Relaxed structures from a DFT study of the reaction Al* + SiBr4(g) → [1 Si in Al's place, with 1 Br adsorbed]* + AlBr3(g) at a top Al atom (originally bonded to 3 O) on bare α-Al2O3(0001)

They can include metastable forms and reference structures, such as a clean host or a free molecule. Learned potentials proposed many of the starting structures, and made any amorphous part.

A slab (Al55BrO84Si), relaxed in r2SCAN+rVV10 with the first 35 atoms held:
141
Lattice="12.5758 0 0 -6.2879 10.891 0 0 0 27.5" pbc="T T F"
Al 0.001 0 6
Al 8.085 1.556 6
Al 3.594 3.112 6
Al -0.897 4.668 6
Al 7.187 6.224 6
Al 2.696 7.78 6
Al -1.796 9.335 6
O 11.002 0.59 6.137
O 1.299 1.069 6.137
O 3.871 1.453 6.137
O 6.511 2.146 6.137
O 9.383 2.625 6.137
O -0.621 3.009 6.137
O 2.019 3.702 6.137
O 4.892 4.181 6.137
O 7.464 4.565 6.137
O -2.472 5.258 6.137
O 0.401 5.737 6.137
O 2.972 6.121 6.137
O 5.612 6.814 6.137
O -4.091 7.293 6.137
O -1.519 7.677 6.137
O 1.121 8.369 6.137
O 3.994 8.848 6.137
O 6.565 9.233 6.137
O -3.37 9.925 6.137
O -0.498 10.404 6.137
O 2.074 10.789 6.137
Al 5.391 1.038 7.002
Al 0.899 2.594 7.002
Al 8.984 4.149 7.002
Al 4.492 5.705 7.002
Al 0.001 7.261 7.002
Al -4.491 8.817 7.002
Al 3.594 10.373 7.002
Al 2.696 0.519 7.286
Al 10.78 2.076 7.282
Al 6.29 3.63 7.282
Al 1.797 5.187 7.284
Al -2.694 6.742 7.282
Al 5.39 8.298 7.284
Al 0.9 9.854 7.284
O 4.277 0.064 8.284
O 6.792 0.563 8.284
O 9.598 0.926 8.273
O -0.214 1.618 8.286
O 2.299 2.116 8.285
O 5.103 2.49 8.286
O 7.869 3.173 8.274
O 10.387 3.672 8.274
O 0.609 4.044 8.284
O 3.374 4.729 8.282
O 5.885 5.229 8.273
O 8.695 5.603 8.274
O -1.108 6.293 8.273
O 1.404 6.786 8.282
O 4.203 7.157 8.282
O 6.974 7.84 8.284
O -3.089 8.341 8.286
O -0.285 8.717 8.283
O 2.481 9.396 8.282
O 4.998 9.892 8.282
O -4.777 10.268 8.284
Al 8.096 1.557 9.164
Al 3.59 3.113 9.177
Al -0.902 4.677 9.164
Al 7.182 6.215 9.164
Al 2.696 7.779 9.179
Al -1.792 9.338 9.177
Al -6.286 10.887 9.177
Al 5.396 1.043 9.588
Al 0.892 2.595 9.588
Al 8.984 4.15 9.599
Al 4.488 5.709 9.583
Al 0.006 7.263 9.584
Al -4.488 8.81 9.587
Al 3.593 10.367 9.583
O 9.204 2.509 10.438
O 7.453 4.78 10.438
O -2.281 5.16 10.438
O 8.373 0.103 10.474
O 11.177 0.473 10.475
O 1.113 0.978 10.486
O 3.885 1.661 10.486
O 6.696 2.047 10.487
O -0.628 3.219 10.487
O 2.186 3.587 10.486
O 4.703 4.088 10.475
O 0.218 5.643 10.474
O 2.98 6.328 10.481
O 5.786 6.702 10.474
O 8.307 7.182 10.487
O -1.505 7.887 10.475
O 1.296 8.259 10.481
O 3.812 8.752 10.481
O 6.582 9.435 10.486
O -3.198 9.81 10.486
O -0.681 10.318 10.486
Al 10.759 2.075 11.445
Al 6.3 3.649 11.445
Al -2.683 6.724 11.445
Al 2.696 0.519 11.481
Al 1.788 5.186 11.479
Al 5.396 8.29 11.478
Al 0.903 9.863 11.479
Al 8.105 1.577 11.739
Al -0.925 4.675 11.739
Al 7.195 6.197 11.739
Al -0.005 0.01 11.762
Al 3.606 3.113 11.762
Al 2.696 7.78 11.761
Al -1.801 9.326 11.762
O 6.982 0.479 12.623
O 9.612 1.146 12.61
O -0.419 1.553 12.613
O 2.478 2.008 12.63
O 5.149 2.699 12.613
O 7.799 3.17 12.576
O 10.424 3.614 12.576
O 0.587 4.251 12.623
O 3.192 4.634 12.627
O 6.069 5.107 12.61
O 8.728 5.665 12.576
O -1.305 6.195 12.61
O 1.57 6.671 12.625
O 4.219 7.359 12.625
O 6.806 7.718 12.623
O -2.93 8.196 12.613
O -0.277 8.923 12.627
O 2.298 9.309 12.625
O 5.172 9.782 12.627
O -4.772 10.477 12.63
O -2.194 10.855 12.63
Al 5.395 1.034 12.768
Al 0.901 2.598 12.768
Al 4.496 5.701 12.778
Al -0.005 7.261 12.776
Al -4.495 8.816 12.767
Al 3.597 10.378 12.776
Si 8.984 4.149 13.114
Br 8.986 4.149 15.321
